Relaxed surfaces of AlTi7N8 (Fm-3m)

Miller indices refer to the conventional cell with roughly a = 8.5 Å. A slab's termination, or an adsorbate's site, needn't be the most stable one. Unless it was free, the lattice is the bulk crystal's, which may come from another functional.

A (100) slab (2 Al, 16 N and 14 Ti atoms), relaxed in RPBE with the first 16 atoms held:
32
Lattice="6.0201 0 0 0 6.0201 0 0 0 21.1503" pbc="T T F"
N 1.47 1.47 6.045
N 4.55 1.47 6.045
N 1.47 4.55 6.045
N 4.55 4.55 6.045
Al 0 0 6.185
Ti 3.01 0 6.217
Ti 0 3.01 6.217
Ti 3.01 3.01 6.218
N 0 0 8.163
N 3.01 0 8.228
Ti 1.505 1.505 8.228
Ti 4.515 1.505 8.228
N 0 3.01 8.228
Ti 1.505 4.515 8.228
Ti 4.515 4.515 8.228
N 3.01 3.01 8.293
Ti 3.01 0 10.299
Ti 0 3.01 10.299
Ti 0 0 10.367
N 1.556 1.556 10.372
N 4.465 1.556 10.372
Al 3.01 3.01 10.376
N 1.556 4.465 10.372
N 4.465 4.465 10.372
Ti 1.48 1.48 12.359
Ti 4.54 1.48 12.359
N 3.01 3.01 12.434
Ti 1.48 4.54 12.359
Ti 4.54 4.54 12.359
N 3.01 0 12.54
N 0 3.01 12.54
N 0 0 12.597

A (100) slab with H added as an adsorbate (2 Al, 1 H, 16 N and 14 Ti atoms), relaxed in RPBE with the first 16 atoms held:
33
Lattice="6.0201 0 0 0 6.0201 0 0 0 21.1503" pbc="T T F"
N 0 0 6.061
N 3.01 0 6.101
N 0 3.01 6.101
N 3.01 3.01 6.227
Ti 1.481 1.481 6.292
Ti 4.539 1.481 6.292
Ti 1.481 4.539 6.292
Ti 4.539 4.539 6.292
Ti 0 0 8.293
Ti 3.01 0 8.293
N 1.551 1.551 8.293
N 4.469 1.551 8.293
Ti 0 3.01 8.293
Al 3.01 3.01 8.293
N 1.551 4.469 8.293
N 4.469 4.469 8.293
N 3.01 0 10.441
Ti 1.458 1.458 10.394
Ti 4.562 1.458 10.394
N 0 3.01 10.441
N 3.01 3.01 10.393
Ti 1.458 4.562 10.394
Ti 4.562 4.562 10.394
N 0 0 10.487
Ti 3.01 0 12.423
Ti 0 3.01 12.423
Ti 3.01 3.01 12.406
N 1.51 1.51 12.551
N 4.51 1.51 12.551
N 1.51 4.51 12.551
N 4.51 4.51 12.551
Al 0 0 12.884
H 0 0 14.493

A (100) slab with H added as an adsorbate (2 Al, 1 H, 16 N and 14 Ti atoms), relaxed in RPBE with the first 16 atoms held:
33
Lattice="6.0201 0 0 0 6.0201 0 0 0 21.1503" pbc="T T F"
N 0 0 6.061
N 3.01 0 6.101
N 0 3.01 6.101
N 3.01 3.01 6.227
Ti 1.481 1.481 6.292
Ti 4.539 1.481 6.292
Ti 1.481 4.539 6.292
Ti 4.539 4.539 6.292
Ti 0 0 8.293
Ti 3.01 0 8.293
N 1.551 1.551 8.293
N 4.469 1.551 8.293
Ti 0 3.01 8.293
Al 3.01 3.01 8.293
N 1.551 4.469 8.293
N 4.469 4.469 8.293
Ti 1.517 1.517 10.404
Ti 4.503 1.517 10.404
N 3.01 3.01 10.351
Ti 1.517 4.503 10.404
Ti 4.503 4.503 10.404
N 0 0 10.474
N 3.01 0 10.453
N 0 3.01 10.453
Ti 0 3.01 12.45
Al 0 0 12.452
Ti 3.01 0 12.45
N 1.469 1.469 12.573
N 4.551 1.469 12.573
N 1.469 4.551 12.573
N 4.551 4.551 12.573
Ti 3.009 3.01 12.726
H 3.011 3.01 14.47

A (100) slab with OH added as an adsorbate (2 Al, 1 H, 16 N, 1 O and 14 Ti atoms), relaxed in RPBE with the first 16 atoms held:
34
Lattice="6.0201 0 0 0 6.0201 0 0 0 21.1503" pbc="T T F"
N 0 0 6.061
N 3.01 0 6.101
N 0 3.01 6.101
N 3.01 3.01 6.227
Ti 1.481 1.481 6.292
Ti 4.539 1.481 6.292
Ti 1.481 4.539 6.292
Ti 4.539 4.539 6.292
Ti 0 0 8.293
Ti 3.01 0 8.293
N 1.551 1.551 8.293
N 4.469 1.551 8.293
Ti 0 3.01 8.293
Al 3.01 3.01 8.293
N 1.551 4.469 8.293
N 4.469 4.469 8.293
N 3.009 0.001 10.443
Ti 1.454 1.456 10.393
Ti 4.564 1.456 10.397
N 3.01 3.01 10.4
N 6.019 3.01 10.443
Ti 1.454 4.565 10.392
Ti 4.564 4.565 10.393
N 6.019 0 10.477
Ti 3.006 3.013 12.407
Ti 6.019 3.013 12.426
Ti 3.01 6.019 12.426
N 1.509 1.51 12.545
N 1.5 4.521 12.548
N 4.51 4.51 12.545
N 4.52 1.501 12.573
Al 0.017 6.01 12.92
O 0.11 5.91 14.683
H 5.559 0.456 15.218

A (100) slab with OH added as an adsorbate (2 Al, 1 H, 16 N, 1 O and 14 Ti atoms), relaxed in RPBE with the first 16 atoms held:
34
Lattice="6.0201 0 0 0 6.0201 0 0 0 21.1503" pbc="T T F"
N 0 0 6.061
N 3.01 0 6.101
N 0 3.01 6.101
N 3.01 3.01 6.227
Ti 1.481 1.481 6.292
Ti 4.539 1.481 6.292
Ti 1.481 4.539 6.292
Ti 4.539 4.539 6.292
Ti 0 0 8.293
Ti 3.01 0 8.293
N 1.551 1.551 8.293
N 4.469 1.551 8.293
Ti 0 3.01 8.293
Al 3.01 3.01 8.293
N 1.551 4.469 8.293
N 4.469 4.469 8.293
N 3.011 0 10.446
Ti 1.512 1.511 10.394
Ti 4.504 1.516 10.392
N 0 3.009 10.446
N 3.01 3.01 10.378
Ti 1.518 4.502 10.396
Ti 4.509 4.508 10.394
N 0.001 6.019 10.472
Ti 3.014 0.004 12.427
Ti 6.016 3.006 12.427
Al 0.001 6.019 12.445
N 1.465 1.464 12.558
N 4.548 1.472 12.568
N 1.471 4.549 12.58
N 4.556 4.556 12.558
Ti 3.007 3.013 12.879
O 3.027 2.993 14.736
H 2.47 3.55 15.298

A (100) slab (2 Al, 16 N and 14 Ti atoms), relaxed in RPBE with the first 16 atoms held:
32
Lattice="6.0201 0 0 0 6.0201 0 0 0 21.1503" pbc="T T F"
N 0 0 6.061
N 3.01 0 6.101
N 0 3.01 6.101
N 3.01 3.01 6.227
Ti 1.481 1.481 6.292
Ti 4.539 1.481 6.292
Ti 1.481 4.539 6.292
Ti 4.539 4.539 6.292
Ti 0 0 8.293
Ti 3.01 0 8.293
N 1.551 1.551 8.293
N 4.469 1.551 8.293
Ti 0 3.01 8.293
Al 3.01 3.01 8.293
N 1.551 4.469 8.293
N 4.469 4.469 8.293
N 3.01 0 10.445
Ti 1.507 1.507 10.406
Ti 4.513 1.507 10.407
N 0 3.01 10.445
N 3.01 3.01 10.357
Ti 1.507 4.513 10.407
Ti 4.513 4.513 10.406
N 0 0 10.482
Ti 3.011 0 12.437
Ti 3.01 3.009 12.432
Ti 6.019 3.009 12.437
Al 0 -0.001 12.458
N 1.471 1.47 12.603
N 4.55 1.47 12.604
N 1.471 4.549 12.603
N 4.549 4.549 12.603

A (100) slab with CO added as an adsorbate (2 Al, 1 C, 16 N, 1 O and 14 Ti atoms), relaxed in RPBE with the first 16 atoms held:
34
Lattice="6.0201 0 0 0 6.0201 0 0 0 21.1503" pbc="T T F"
N 0 0 6.061
N 3.01 0 6.101
N 0 3.01 6.101
N 3.01 3.01 6.227
Ti 1.481 1.481 6.292
Ti 4.539 1.481 6.292
Ti 1.481 4.539 6.292
Ti 4.539 4.539 6.292
Ti 0 0 8.293
Ti 3.01 0 8.293
N 1.551 1.551 8.293
N 4.469 1.551 8.293
Ti 0 3.01 8.293
Al 3.01 3.01 8.293
N 1.551 4.469 8.293
N 4.469 4.469 8.293
N 3.01 3.01 10.345
Ti 1.527 1.527 10.437
Ti 4.494 1.526 10.437
Ti 1.527 4.494 10.437
Ti 4.494 4.494 10.437
N 0 0 10.456
N 3.01 0 10.455
N 0 3.01 10.455
Al 0.001 0 12.438
Ti 3.01 0 12.453
Ti 0 3.01 12.453
N 1.45 1.45 12.575
N 4.571 1.45 12.575
Ti 3.01 3.009 12.58
N 1.45 4.57 12.576
N 4.571 4.57 12.575
C 3.016 3 14.734
O 3.022 2.99 15.891

A (100) slab with CO added as an adsorbate (2 Al, 1 C, 16 N, 1 O and 14 Ti atoms), relaxed in RPBE with the first 16 atoms held:
34
Lattice="6.0201 0 0 0 6.0201 0 0 0 21.1503" pbc="T T F"
N 1.47 1.47 6.045
N 4.55 1.47 6.045
N 1.47 4.55 6.045
N 4.55 4.55 6.045
Al 0 0 6.185
Ti 3.01 0 6.217
Ti 0 3.01 6.217
Ti 3.01 3.01 6.218
N 0 0 8.163
N 3.01 0 8.228
Ti 1.505 1.505 8.228
Ti 4.515 1.505 8.228
N 0 3.01 8.228
Ti 1.505 4.515 8.228
Ti 4.515 4.515 8.228
N 3.01 3.01 8.293
Ti 5.999 3.042 10.334
Ti 3.042 5.999 10.334
N 1.548 1.548 10.363
N 4.469 1.555 10.376
Al 3.017 3.017 10.382
N 1.554 4.469 10.376
N 4.466 4.467 10.358
Ti 6.007 6.007 10.379
Ti 1.49 1.49 12.35
Ti 4.535 1.503 12.369
N 3.001 3.001 12.417
Ti 1.503 4.536 12.368
N 3 0.025 12.519
N 0.024 3 12.519
Ti 4.56 4.56 12.505
N 0.032 0.032 12.565
C 4.574 4.574 14.691
O 4.614 4.614 15.846
